Relaxed structures from a DFT study of Rh on Ga's site in Ga2O3 (C2/m)

They can include metastable forms and reference structures, such as a clean host or a free molecule. Learned potentials proposed many of the starting structures, and made any amorphous part.

A periodic cell (Ga67O102Rh), relaxed in DD-r2SCAN (26.5% exact exchange):
170
Lattice="-3.3153 -4.5262 -11.2031 -1.3831 -12.0698 5.6015 -10.7797 6.0349 -5.6015" pbc="T T T"
Ga -13.402 1.507 -15.155
O -12.948 -4.527 -13.396
O -12.951 -1.51 -13.394
O -12.949 1.507 -13.393
Ga -10.091 -3.02 -12.853
Ga -10.092 -0.005 -12.853
O -9.105 -4.527 -12.567
O -9.105 -1.512 -12.567
Ga -13.29 -6.036 -12.244
Ga -13.291 -3.019 -12.244
Ga -13.291 -0.001 -12.242
O -11.419 -6.036 -11.564
O -5.337 -4.527 -11.56
O -11.418 -3.018 -11.563
O -11.419 -0.003 -11.561
O -13.458 -4.524 -10.851
O -13.459 -7.545 -10.849
O -7.38 -6.035 -10.84
O -7.376 -3.019 -10.844
O -13.457 -1.508 -10.847
Ga -11.588 -10.565 -10.168
Ga -11.589 -7.544 -10.161
Ga -5.506 -6.034 -10.164
Ga -11.586 -4.523 -10.171
Ga -5.5 -3.018 -10.163
Ga -11.585 -1.507 -10.166
Ga -11.586 1.509 -10.167
O -9.693 -7.544 -9.836
O -3.609 -6.036 -9.84
O -9.692 -4.526 -9.84
O -9.69 -1.509 -9.841
O -9.69 1.505 -9.84
Ga -8.706 -3.018 -9.555
Ga -8.703 -0.002 -9.554
Ga -8.709 -9.051 -9.545
Ga -8.709 -6.038 -9.546
O -11.93 -12.073 -9.014
O -11.945 -9.062 -9.024
O -5.849 -7.543 -9.015
O -11.945 -6.025 -9.025
O -5.842 -4.524 -9.012
O -11.931 -3.014 -9.015
O -5.842 -1.509 -9.012
O -11.93 0.002 -9.014
O -11.921 3.02 -9.015
O -8.249 -12.083 -7.792
O -8.234 -9.095 -7.791
O -8.235 -5.993 -7.792
O -8.249 -3.004 -7.793
O -8.251 0.005 -7.792
Ga -5.391 -13.58 -7.25
Ga -11.487 -9.065 -7.263
Ga -5.385 -7.544 -7.26
Ga -11.487 -6.022 -7.263
Ga -11.478 -3.011 -7.252
Ga -11.478 0.003 -7.251
Ga -11.478 3.018 -7.25
Ga -5.393 -10.563 -7.249
Ga -5.393 -4.525 -7.249
Ga -5.391 -1.509 -7.25
O -4.405 -12.071 -6.967
O -10.493 -10.567 -6.965
O -4.406 -9.054 -6.968
O -10.535 -7.543 -7.023
O -4.406 -6.034 -6.966
O -10.494 -4.52 -6.967
O -4.406 -3.017 -6.965
O -10.49 -1.504 -6.967
O -10.491 1.51 -6.965
O -10.49 4.525 -6.97
Ga -8.592 -13.587 -6.638
Ga -8.593 -10.583 -6.638
Rh -8.583 -7.544 -6.555
Ga -8.594 -4.504 -6.64
Ga -2.512 -3.019 -6.639
Ga -8.594 -1.5 -6.639
Ga -8.595 1.511 -6.638
O -6.717 -13.583 -5.958
O -6.71 -10.572 -5.95
O -12.805 -9.058 -5.959
O -12.804 -6.03 -5.959
O -6.711 -4.516 -5.951
O -6.719 -1.504 -5.959
O -6.721 1.509 -5.958
O -6.677 -7.543 -5.932
O -8.758 -12.076 -5.242
O -8.748 -9.094 -5.228
O -8.749 -5.993 -5.228
O -2.678 -4.526 -5.243
O -8.759 -3.011 -5.244
O -2.677 -1.508 -5.242
O -8.761 0.002 -5.244
O -8.761 3.016 -5.244
Ga -6.879 -12.073 -4.563
Ga -12.965 -7.543 -4.57
Ga -6.881 -3.013 -4.564
Ga -6.886 0 -4.563
Ga -6.888 3.016 -4.562
Ga -6.867 -9.065 -4.546
Ga -6.868 -6.022 -4.546
O -11.061 -7.544 -4.26
O -4.988 -15.088 -4.237
O -4.984 -12.072 -4.234
O -4.978 -9.055 -4.228
O -4.98 -6.033 -4.228
O -11.073 -4.523 -4.239
O -4.986 -3.014 -4.234
O -11.073 -1.508 -4.24
O -4.99 0.001 -4.236
O -11.075 1.509 -4.238
Ga -4.001 -13.582 -3.951
Ga -10.087 -3.015 -3.954
Ga -10.089 0.001 -3.953
Ga -10.089 3.017 -3.953
Ga -3.995 -10.566 -3.949
Ga -10.094 -9.056 -3.947
Ga -3.996 -7.543 -3.948
Ga -10.095 -6.031 -3.948
Ga -3.999 -4.521 -3.947
Ga -4.002 -1.505 -3.949
O -7.223 -10.568 -3.404
O -7.23 -7.544 -3.411
O -7.223 -4.519 -3.405
O -7.227 -1.508 -3.412
O -7.23 1.508 -3.411
O -3.55 -13.58 -2.188
O -3.55 -10.561 -2.185
O -9.636 -9.051 -2.189
O -3.549 -7.542 -2.185
O -9.636 -6.036 -2.19
O -3.55 -4.524 -2.184
O -9.634 -3.019 -2.192
O -3.55 -1.509 -2.186
O -3.551 1.503 -2.188
Ga -6.773 -10.563 -1.641
Ga -6.777 -7.543 -1.647
Ga -6.773 -4.524 -1.642
Ga -6.775 -1.509 -1.649
O -5.788 -12.071 -1.359
O -5.79 -9.051 -1.363
O -5.791 -6.035 -1.364
O -11.872 -4.528 -1.365
O -5.789 -3.015 -1.36
Ga -3.894 -12.07 -1.036
Ga -3.895 -9.051 -1.036
Ga -9.979 -7.543 -1.035
Ga -3.896 -6.034 -1.034
Ga -9.976 -4.526 -1.038
Ga -3.896 -3.016 -1.032
Ga -3.896 -0.003 -1.035
O -2.023 -9.049 -0.357
O -8.105 -7.545 -0.358
O -2.023 -6.033 -0.356
O -8.105 -4.527 -0.359
O -2.023 -3.017 -0.356
O -4.063 -10.559 0.361
O -4.063 -7.543 0.36
O -10.146 -6.04 0.354
O -4.066 -4.526 0.363
Ga -2.19 -10.56 1.038
Ga -2.189 -7.544 1.04
Ga -2.192 -4.528 1.039
O -6.376 -9.053 1.364
O -6.377 -6.036 1.364
Ga -5.391 -7.544 1.65
Ga -5.389 -10.56 1.652
O -2.523 -12.072 2.188
O -2.53 -9.053 2.191
O -2.528 -6.037 2.191
Ga -2.079 -12.07 3.953

A periodic cell (Ga67O102Rh, charge +2, net moment 2 μB), relaxed in r2SCAN:
170
Lattice="-3.3555 -4.5596 -11.2827 -1.3864 -12.1589 5.6413 -10.8701 6.0794 -5.6413" pbc="T T T"
Ga -13.529 1.518 -15.26
O -13.057 -4.558 -13.481
O -13.059 -1.517 -13.487
O -13.051 1.524 -13.488
Ga -10.177 -3.043 -12.943
Ga -10.179 -0.014 -12.949
O -9.179 -1.524 -12.657
O -9.19 -4.565 -12.643
Ga -13.416 -6.074 -12.325
Ga -13.393 -3.038 -12.328
Ga -13.392 0.003 -12.331
O -11.517 -6.081 -11.625
O -5.395 -4.568 -11.64
O -11.509 -3.043 -11.634
O -11.508 0.005 -11.641
O -13.587 -7.599 -10.917
O -7.444 -6.09 -10.941
O -13.571 -4.562 -10.921
O -7.446 -3.047 -10.929
O -13.562 -1.518 -10.928
Ga -5.554 -6.082 -10.255
Ga -11.686 -10.642 -10.242
Ga -11.708 -7.596 -10.247
Ga -11.685 -4.552 -10.239
Ga -5.568 -3.054 -10.231
Ga -11.676 -1.52 -10.233
Ga -11.686 1.515 -10.231
O -9.791 -7.599 -9.86
O -3.654 -6.084 -9.901
O -9.768 -4.56 -9.876
O -9.768 -1.52 -9.903
O -9.764 1.523 -9.925
Ga -8.788 -9.116 -9.687
Ga -8.789 -6.083 -9.687
Ga -8.771 -3.033 -9.618
Ga -8.784 -0.001 -9.607
O -12.031 -12.153 -9.08
O -12.029 -9.112 -9.075
O -5.951 -7.602 -9.089
O -12.032 -6.084 -9.072
O -5.945 -4.583 -9.072
O -12.034 -3.041 -9.075
O -5.927 -1.535 -9.071
O -12.029 0.001 -9.076
O -12.02 3.041 -9.08
O -8.307 -12.166 -7.848
O -8.373 -9.098 -7.84
O -8.375 -6.098 -7.839
O -8.309 -3.03 -7.839
O -8.305 0.012 -7.842
Ga -5.384 -7.599 -7.359
Ga -5.448 -13.676 -7.303
Ga -5.439 -10.639 -7.309
Ga -11.616 -9.164 -7.309
Ga -11.619 -6.033 -7.306
Ga -5.445 -4.562 -7.307
Ga -11.576 -3.023 -7.302
Ga -5.456 -1.525 -7.299
Ga -11.565 0.006 -7.301
Ga -11.564 3.044 -7.303
O -4.457 -12.155 -7.011
O -10.568 -10.638 -7.025
O -4.447 -9.12 -7.006
O -10.572 -7.598 -7.005
O -4.447 -6.077 -7.008
O -10.575 -4.557 -7.018
O -4.463 -3.045 -7.011
O -10.573 -1.514 -7.01
O -10.57 1.526 -7.018
O -10.569 4.565 -7.031
Ga -8.66 -13.704 -6.695
Ga -8.677 -10.713 -6.658
Ga -8.685 -4.483 -6.653
Ga -2.552 -3.039 -6.691
Ga -8.668 -1.493 -6.683
Ga -8.665 1.528 -6.68
Rh -8.677 -7.598 -6.645
O -6.809 -7.597 -6.065
O -6.783 -13.676 -5.996
O -6.792 -10.602 -6.007
O -12.906 -9.11 -5.999
O -12.911 -6.088 -5.997
O -6.796 -4.595 -6.003
O -6.787 -1.527 -5.989
O -6.782 1.525 -5.993
O -8.832 -12.156 -5.276
O -8.847 -9.113 -5.312
O -8.85 -6.082 -5.309
O -2.698 -4.557 -5.288
O -8.839 -3.04 -5.267
O -2.714 -1.523 -5.285
O -8.836 0.006 -5.278
O -8.83 3.049 -5.286
Ga -6.947 -12.187 -4.579
Ga -6.908 -9.163 -4.557
Ga -13.095 -7.597 -4.589
Ga -6.91 -6.04 -4.558
Ga -6.949 -3.015 -4.579
Ga -6.952 0.01 -4.583
Ga -6.939 3.04 -4.592
O -5.05 -15.208 -4.261
O -5.046 -12.157 -4.266
O -5.022 -9.119 -4.279
O -11.153 -7.595 -4.321
O -5.024 -6.089 -4.281
O -11.159 -4.552 -4.28
O -5.046 -3.05 -4.264
O -11.173 -1.508 -4.257
O -5.043 -0.001 -4.267
O -11.168 1.527 -4.254
Ga -4.06 -13.684 -3.976
Ga -4.033 -10.648 -3.978
Ga -10.197 -9.114 -3.953
Ga -4.017 -7.604 -3.981
Ga -10.203 -6.072 -3.951
Ga -4.033 -4.56 -3.989
Ga -10.183 -3.025 -3.96
Ga -4.055 -1.522 -3.987
Ga -10.171 0.007 -3.972
Ga -10.16 3.041 -3.98
O -7.288 -7.6 -3.479
O -7.318 -10.649 -3.435
O -7.316 -4.552 -3.433
O -7.306 -1.513 -3.426
O -7.299 1.527 -3.43
O -3.58 -13.681 -2.206
O -3.568 -10.647 -2.206
O -9.686 -9.107 -2.206
O -3.567 -7.606 -2.209
O -9.69 -6.076 -2.204
O -3.572 -4.568 -2.217
O -9.702 -3.036 -2.194
O -3.571 -1.525 -2.218
O -3.563 1.51 -2.215
Ga -6.839 -10.644 -1.654
Ga -6.834 -7.601 -1.677
Ga -6.836 -4.556 -1.656
Ga -6.833 -1.519 -1.658
O -5.848 -12.164 -1.381
O -5.84 -9.12 -1.405
O -5.843 -6.08 -1.393
O -11.967 -4.557 -1.378
O -5.842 -3.041 -1.355
Ga -3.927 -9.125 -1.051
Ga -3.924 -6.089 -1.063
Ga -3.918 -3.045 -1.076
Ga -3.922 -0.005 -1.065
Ga -3.943 -12.163 -1.049
Ga -10.052 -7.593 -1.032
Ga -10.063 -4.554 -1.038
O -2.037 -9.123 -0.357
O -8.159 -7.591 -0.363
O -2.037 -6.076 -0.358
O -2.035 -3.042 -0.363
O -8.164 -4.557 -0.346
O -4.093 -7.598 0.348
O -4.09 -4.558 0.338
O -4.095 -10.644 0.351
O -10.221 -6.074 0.361
Ga -2.21 -7.594 1.048
Ga -2.196 -4.564 1.026
Ga -2.213 -10.628 1.051
O -6.416 -9.12 1.368
O -6.412 -6.078 1.393
Ga -5.431 -10.644 1.656
Ga -5.419 -7.608 1.657
O -2.541 -12.156 2.202
O -2.56 -9.113 2.206
O -2.586 -6.063 2.209
Ga -2.089 -12.155 3.981

A periodic cell (Ga67O102Rh, charge +1, net moment 1 μB), relaxed in r2SCAN:
170
Lattice="-3.3555 -4.5596 -11.2827 -1.3864 -12.1589 5.6413 -10.8701 6.0794 -5.6413" pbc="T T T"
Ga -13.528 1.518 -15.26
O -13.059 -4.558 -13.485
O -13.061 -1.519 -13.487
O -13.056 1.521 -13.487
Ga -10.182 -3.044 -12.946
Ga -10.182 -0.012 -12.947
O -9.191 -4.564 -12.653
O -9.185 -1.525 -12.659
Ga -13.412 -6.077 -12.329
Ga -13.404 -3.039 -12.329
Ga -13.403 0.001 -12.33
O -11.519 -6.081 -11.635
O -5.394 -4.564 -11.639
O -11.516 -3.041 -11.639
O -11.515 0.002 -11.641
O -13.581 -7.6 -10.922
O -7.449 -6.084 -10.929
O -13.573 -4.56 -10.924
O -7.447 -3.044 -10.927
O -13.569 -1.519 -10.926
Ga -11.687 -10.643 -10.24
Ga -11.698 -7.598 -10.244
Ga -5.558 -6.079 -10.243
Ga -11.685 -4.554 -10.241
Ga -5.562 -3.046 -10.233
Ga -11.682 -1.519 -10.235
Ga -11.687 1.516 -10.233
O -9.788 -7.6 -9.878
O -3.652 -6.081 -9.904
O -9.774 -4.56 -9.894
O -9.773 -1.519 -9.907
O -9.771 1.519 -9.917
Ga -8.789 -9.118 -9.645
Ga -8.789 -6.083 -9.646
Ga -8.779 -3.036 -9.623
Ga -8.782 -0.002 -9.616
O -12.036 -12.158 -9.078
O -12.038 -9.117 -9.079
O -5.931 -7.6 -9.082
O -12.038 -6.081 -9.078
O -5.926 -4.568 -9.074
O -12.038 -3.039 -9.077
O -5.917 -1.525 -9.076
O -12.036 0.001 -9.077
O -12.026 3.041 -9.079
O -8.309 -12.169 -7.851
O -8.322 -9.127 -7.846
O -8.324 -6.072 -7.845
O -8.31 -3.029 -7.848
O -8.311 0.008 -7.845
Ga -5.444 -13.678 -7.304
Ga -5.442 -10.64 -7.305
Ga -11.598 -9.155 -7.311
Ga -5.419 -7.599 -7.331
Ga -11.6 -6.043 -7.31
Ga -5.445 -4.559 -7.304
Ga -11.574 -3.027 -7.304
Ga -5.449 -1.521 -7.303
Ga -11.571 0.005 -7.302
Ga -11.571 3.042 -7.301
O -4.452 -12.158 -7.014
O -10.572 -10.645 -7.021
O -4.453 -9.118 -7.007
O -10.586 -7.599 -7.027
O -4.453 -6.079 -7.009
O -10.575 -4.553 -7.019
O -4.455 -3.04 -7.014
O -10.576 -1.514 -7.015
O -10.576 1.524 -7.018
O -10.574 4.562 -7.026
Ga -8.663 -13.695 -6.692
Ga -8.666 -10.684 -6.681
Ga -8.67 -4.513 -6.678
Ga -2.547 -3.039 -6.689
Ga -8.668 -1.504 -6.687
Ga -8.668 1.524 -6.683
Rh -8.684 -7.598 -6.628
O -6.779 -13.68 -5.998
O -6.78 -10.631 -5.996
O -12.905 -9.115 -6
O -6.788 -7.598 -6.009
O -12.907 -6.084 -5.999
O -6.782 -4.567 -5.995
O -6.782 -1.52 -5.996
O -6.781 1.523 -5.996
O -8.833 -12.159 -5.283
O -8.838 -9.135 -5.291
O -8.839 -6.061 -5.29
O -2.702 -4.557 -5.285
O -8.836 -3.038 -5.28
O -2.708 -1.521 -5.283
O -8.836 0.003 -5.281
O -8.834 3.044 -5.284
Ga -6.942 -12.172 -4.591
Ga -6.917 -9.146 -4.568
Ga -13.083 -7.598 -4.592
Ga -6.918 -6.054 -4.569
Ga -6.944 -3.028 -4.591
Ga -6.948 0.004 -4.59
Ga -6.943 3.038 -4.592
O -5.04 -15.203 -4.263
O -5.037 -12.158 -4.263
O -5.023 -9.119 -4.267
O -11.152 -7.597 -4.308
O -5.024 -6.083 -4.268
O -11.161 -4.554 -4.273
O -5.038 -3.044 -4.262
O -11.167 -1.514 -4.263
O -5.038 -0.001 -4.267
O -11.167 1.524 -4.26
Ga -4.049 -13.682 -3.976
Ga -4.033 -10.645 -3.976
Ga -10.189 -9.119 -3.96
Ga -4.024 -7.601 -3.975
Ga -10.192 -6.073 -3.959
Ga -4.034 -4.557 -3.98
Ga -10.174 -3.031 -3.971
Ga -4.047 -1.52 -3.98
Ga -10.171 0.004 -3.976
Ga -10.167 3.04 -3.979
O -7.294 -7.6 -3.455
O -7.308 -10.645 -3.433
O -7.307 -4.554 -3.433
O -7.302 -1.518 -3.433
O -7.3 1.522 -3.434
O -3.574 -13.68 -2.204
O -3.567 -10.643 -2.204
O -9.696 -9.113 -2.204
O -3.567 -7.602 -2.204
O -9.697 -6.079 -2.203
O -3.572 -4.563 -2.207
O -9.702 -3.039 -2.201
O -3.571 -1.523 -2.209
O -3.567 1.512 -2.21
Ga -6.834 -10.641 -1.656
Ga -6.832 -7.601 -1.669
Ga -6.832 -4.558 -1.658
Ga -6.831 -1.52 -1.662
O -5.841 -12.16 -1.378
O -5.838 -9.12 -1.389
O -5.839 -6.08 -1.384
O -11.965 -4.559 -1.377
O -5.84 -3.041 -1.363
Ga -3.926 -6.083 -1.051
Ga -3.924 -3.042 -1.056
Ga -3.925 -0.004 -1.053
Ga -3.934 -12.161 -1.047
Ga -3.926 -9.122 -1.048
Ga -10.055 -7.597 -1.036
Ga -10.059 -4.556 -1.042
O -2.036 -9.12 -0.357
O -8.163 -7.596 -0.36
O -2.037 -6.077 -0.356
O -8.166 -4.559 -0.352
O -2.038 -3.04 -0.358
O -4.093 -10.642 0.356
O -4.093 -7.599 0.354
O -10.221 -6.078 0.36
O -4.095 -4.559 0.353
Ga -2.208 -10.632 1.05
Ga -2.206 -7.596 1.048
Ga -2.202 -4.562 1.04
O -6.42 -9.121 1.371
O -6.418 -6.08 1.383
Ga -5.429 -10.642 1.66
Ga -5.425 -7.605 1.658
O -2.543 -12.158 2.203
O -2.557 -9.116 2.206
O -2.569 -6.073 2.208
Ga -2.09 -12.157 3.981

A periodic cell (Ga67O102Rh), relaxed in r2SCAN:
170
Lattice="-3.3555 -4.5596 -11.2827 -1.3864 -12.1589 5.6413 -10.8701 6.0794 -5.6413" pbc="T T T"
Ga -13.525 1.517 -15.26
O -13.056 -4.56 -13.491
O -13.06 -1.521 -13.489
O -13.057 1.518 -13.487
Ga -10.186 -3.042 -12.947
Ga -10.187 -0.006 -12.947
O -9.192 -4.56 -12.658
O -9.192 -1.524 -12.658
Ga -13.409 -6.08 -12.332
Ga -13.411 -3.041 -12.332
Ga -13.411 -0.001 -12.33
O -11.521 -6.081 -11.644
O -5.393 -4.561 -11.639
O -11.521 -3.04 -11.643
O -11.522 -0.003 -11.641
O -13.577 -7.601 -10.928
O -7.452 -6.079 -10.92
O -13.577 -4.557 -10.931
O -7.448 -3.041 -10.923
O -13.576 -1.519 -10.927
Ga -11.69 -10.643 -10.239
Ga -11.691 -7.599 -10.232
Ga -5.562 -6.078 -10.235
Ga -11.688 -4.556 -10.243
Ga -5.556 -3.04 -10.234
Ga -11.688 -1.518 -10.238
Ga -11.688 1.52 -10.238
O -9.78 -7.6 -9.903
O -3.65 -6.081 -9.908
O -9.779 -4.56 -9.907
O -9.778 -1.52 -9.908
O -9.778 1.517 -9.908
Ga -8.789 -9.118 -9.608
Ga -8.789 -6.082 -9.61
Ga -8.786 -3.04 -9.621
Ga -8.783 -0.002 -9.62
O -12.044 -12.163 -9.078
O -12.059 -9.129 -9.089
O -5.916 -7.599 -9.081
O -12.059 -6.069 -9.09
O -5.908 -4.557 -9.077
O -12.044 -3.036 -9.08
O -5.907 -1.52 -9.077
O -12.043 0.002 -9.079
O -12.034 3.042 -9.08
O -8.313 -12.173 -7.847
O -8.29 -9.166 -7.845
O -8.291 -6.033 -7.846
O -8.313 -3.025 -7.849
O -8.316 0.005 -7.847
Ga -5.442 -13.68 -7.304
Ga -5.445 -10.641 -7.303
Ga -11.584 -9.133 -7.317
Ga -5.439 -7.6 -7.316
Ga -11.584 -6.065 -7.317
Ga -5.444 -4.559 -7.303
Ga -11.576 -3.034 -7.307
Ga -5.442 -1.52 -7.303
Ga -11.576 0.003 -7.305
Ga -11.576 3.04 -7.304
O -10.626 -7.599 -7.078
O -4.448 -12.161 -7.019
O -10.583 -10.645 -7.018
O -4.451 -9.12 -7.02
O -4.45 -6.079 -7.018
O -10.584 -4.552 -7.019
O -4.449 -3.039 -7.017
O -10.581 -1.515 -7.019
O -10.581 1.522 -7.018
O -10.58 4.559 -7.022
Ga -8.667 -13.688 -6.686
Ga -8.668 -10.663 -6.686
Ga -8.669 -4.535 -6.687
Ga -2.541 -3.041 -6.688
Ga -8.67 -1.51 -6.688
Ga -8.671 1.522 -6.687
Rh -8.657 -7.599 -6.603
O -6.776 -13.684 -5.998
O -6.767 -10.652 -5.989
O -12.91 -9.125 -6
O -6.736 -7.599 -5.969
O -12.91 -6.074 -5.999
O -6.768 -4.547 -5.99
O -6.778 -1.515 -5.999
O -6.78 1.521 -5.998
O -8.833 -12.166 -5.281
O -8.821 -9.165 -5.267
O -8.822 -6.034 -5.268
O -2.707 -4.56 -5.283
O -8.834 -3.032 -5.284
O -2.705 -1.519 -5.282
O -8.836 0.002 -5.284
O -8.837 3.038 -5.284
Ga -6.937 -12.163 -4.594
Ga -6.925 -9.132 -4.575
Ga -13.071 -7.599 -4.602
Ga -6.926 -6.066 -4.576
Ga -6.939 -3.035 -4.595
Ga -6.945 0.001 -4.594
Ga -6.947 3.038 -4.593
O -5.031 -15.2 -4.265
O -5.027 -12.162 -4.261
O -5.022 -9.121 -4.256
O -11.152 -7.6 -4.29
O -5.023 -6.077 -4.256
O -11.164 -4.556 -4.268
O -5.029 -3.036 -4.261
O -11.164 -1.519 -4.268
O -5.034 0.001 -4.264
O -11.166 1.52 -4.266
Ga -4.036 -13.682 -3.976
Ga -4.031 -10.644 -3.975
Ga -10.178 -9.122 -3.973
Ga -4.031 -7.599 -3.973
Ga -10.178 -6.076 -3.974
Ga -4.035 -4.554 -3.972
Ga -10.17 -3.037 -3.979
Ga -4.038 -1.516 -3.974
Ga -10.173 0.001 -3.979
Ga -10.172 3.039 -3.979
O -7.293 -10.646 -3.428
O -7.299 -7.599 -3.435
O -7.293 -4.551 -3.429
O -7.296 -1.519 -3.437
O -7.3 1.519 -3.436
O -3.571 -13.68 -2.202
O -3.571 -10.639 -2.2
O -9.704 -9.118 -2.204
O -3.57 -7.598 -2.199
O -9.704 -6.081 -2.205
O -3.571 -4.557 -2.199
O -9.702 -3.041 -2.207
O -3.571 -1.52 -2.201
O -3.572 1.514 -2.203
Ga -6.827 -10.641 -1.655
Ga -6.831 -7.599 -1.661
Ga -6.828 -4.557 -1.656
Ga -6.83 -1.52 -1.663
O -5.834 -12.16 -1.371
O -5.837 -9.118 -1.375
O -5.837 -6.079 -1.375
O -11.965 -4.562 -1.377
O -5.836 -3.037 -1.372
Ga -3.926 -12.159 -1.044
Ga -3.927 -9.118 -1.044
Ga -10.058 -7.599 -1.044
Ga -3.928 -6.078 -1.042
Ga -10.055 -4.559 -1.047
Ga -3.928 -3.039 -1.04
Ga -3.928 -0.003 -1.043
O -2.038 -9.116 -0.357
O -8.167 -7.601 -0.358
O -2.039 -6.078 -0.356
O -8.167 -4.561 -0.359
O -2.039 -3.039 -0.356
O -4.094 -10.637 0.361
O -4.095 -7.599 0.361
O -10.225 -6.085 0.354
O -4.098 -4.559 0.363
Ga -2.205 -10.638 1.046
Ga -2.204 -7.6 1.048
Ga -2.208 -4.562 1.048
O -6.423 -9.12 1.376
O -6.425 -6.08 1.377
Ga -5.429 -10.638 1.666
Ga -5.431 -7.599 1.664
O -2.548 -12.162 2.203
O -2.555 -9.12 2.206
O -2.554 -6.082 2.206
Ga -2.09 -12.159 3.979
